Relaxed structures: Pm-3m KZnF3(110) on R3m BaTiO3(11-20)

1 cell of KZnF3(110) on 1 of BaTiO3(11-20), with [001] along [1-10-1]; the film is strained by −0.6% and −0.9% in the plane and +0.8% along its normal. The learned potential PET-MAD placed the film on the substrate, for up to three pairs of terminations. DFT then relaxed up to 6 Å on each side of the interface, with the rest of the substrate held and the rest of the film rigid, and the same atoms of each slab alone.

The interface (7 Ba, 21 F, 7 K, 21 O, 7 Ti and 7 Zn atoms), relaxed in r2SCAN+rVV10:
70
Lattice="4.0016 0 0 0.0153 5.6645 0 0 0 53.76" pbc="T T F"
O 1.975 4.232 7.178
Ba 3.998 5.642 8.21
O 3.96 2.667 8.354
Ti 2.004 3.031 8.433
O 1.957 1.244 9.694
O 1.97 4.158 9.845
Ti 2.058 0.079 11.152
Ba 4.006 2.823 11.208
O 3.941 5.612 11.155
O 1.961 1.338 12.573
O 1.969 4.17 12.608
O 3.941 2.771 14.004
Ti 2.047 2.886 14.004
Ba 4.014 5.661 14.004
O 1.961 1.338 15.435
O 1.969 4.17 15.4
Ti 2.039 0.054 16.831
Ba 4.007 2.829 16.831
O 3.949 5.604 16.831
O 1.961 1.338 18.227
O 1.969 4.17 18.262
O 3.941 2.771 19.658
Ti 2.047 2.886 19.658
Ba 4.014 5.661 19.658
O 1.968 4.157 21.048
O 1.962 1.332 21.097
Ti 2.047 0.067 22.49
Ba 4.008 2.825 22.48
O 3.942 5.598 22.496
O 1.954 1.304 23.894
O 1.969 4.169 23.909
O 3.931 2.734 25.284
Ti 2.06 2.937 25.292
Ba 4.009 5.653 25.344
F 1.96 1.345 26.709
O 1.966 4.13 26.661
K 3.982 2.652 28.219
Zn 1.982 5.375 28.16
F 3.981 5.561 28.186
F 1.97 1.148 29.586
F 1.98 4 29.644
Zn 1.977 2.545 31.04
F 3.978 2.552 31.049
K 3.986 5.397 31.052
F 1.972 1.13 32.474
F 1.98 3.962 32.474
K 3.977 2.546 33.912
Zn 1.984 5.378 33.912
F 3.985 5.378 33.912
F 1.972 1.13 35.35
F 1.98 3.962 35.35
Zn 1.976 2.546 36.788
F 3.977 2.546 36.788
K 3.985 5.378 36.788
F 1.972 1.13 38.226
F 1.98 3.962 38.226
K 3.977 2.546 39.664
Zn 1.984 5.378 39.664
F 3.985 5.378 39.664
F 1.972 1.13 41.102
F 1.98 3.962 41.102
Zn 1.976 2.545 42.546
F 3.974 2.569 42.542
K 3.985 5.34 42.515
F 1.972 0.99 43.808
F 1.981 3.83 44.131
F 3.983 5.087 45.432
Zn 1.982 5.403 45.361
K 3.975 2.37 45.479
F 1.973 1.163 46.575

The strained slab of Pm-3m KZnF3(110) alone (21 F, 7 K and 7 Zn atoms), relaxed in r2SCAN+rVV10:
35
Lattice="4.0016 0 0 0.0153 5.6645 0 0 0 33.6" pbc="T T F"
F 1.97 1.148 7.015
K 3.973 2.356 8.106
F 3.988 5.065 8.153
Zn 1.985 5.388 8.227
F 1.98 3.816 9.455
F 1.97 0.975 9.78
Zn 1.977 2.531 11.04
F 3.979 2.551 11.042
K 3.986 5.325 11.069
F 1.974 1.118 12.484
F 1.982 3.95 12.484
K 3.978 2.534 13.922
Zn 1.985 5.366 13.922
F 3.986 5.366 13.922
F 1.974 1.118 15.36
F 1.982 3.95 15.36
Zn 1.978 2.534 16.798
F 3.978 2.534 16.798
K 3.986 5.366 16.798
F 1.974 1.118 18.236
F 1.982 3.95 18.236
K 3.978 2.534 19.674
Zn 1.985 5.366 19.674
F 3.986 5.366 19.674
F 1.974 1.118 21.112
F 1.982 3.95 21.112
K 3.986 5.328 22.525
Zn 1.977 2.533 22.555
F 3.976 2.557 22.551
F 1.974 0.978 23.818
F 1.983 3.818 24.141
F 3.985 5.075 25.442
Zn 1.984 5.391 25.37
K 3.976 2.357 25.489
F 1.974 1.151 26.585
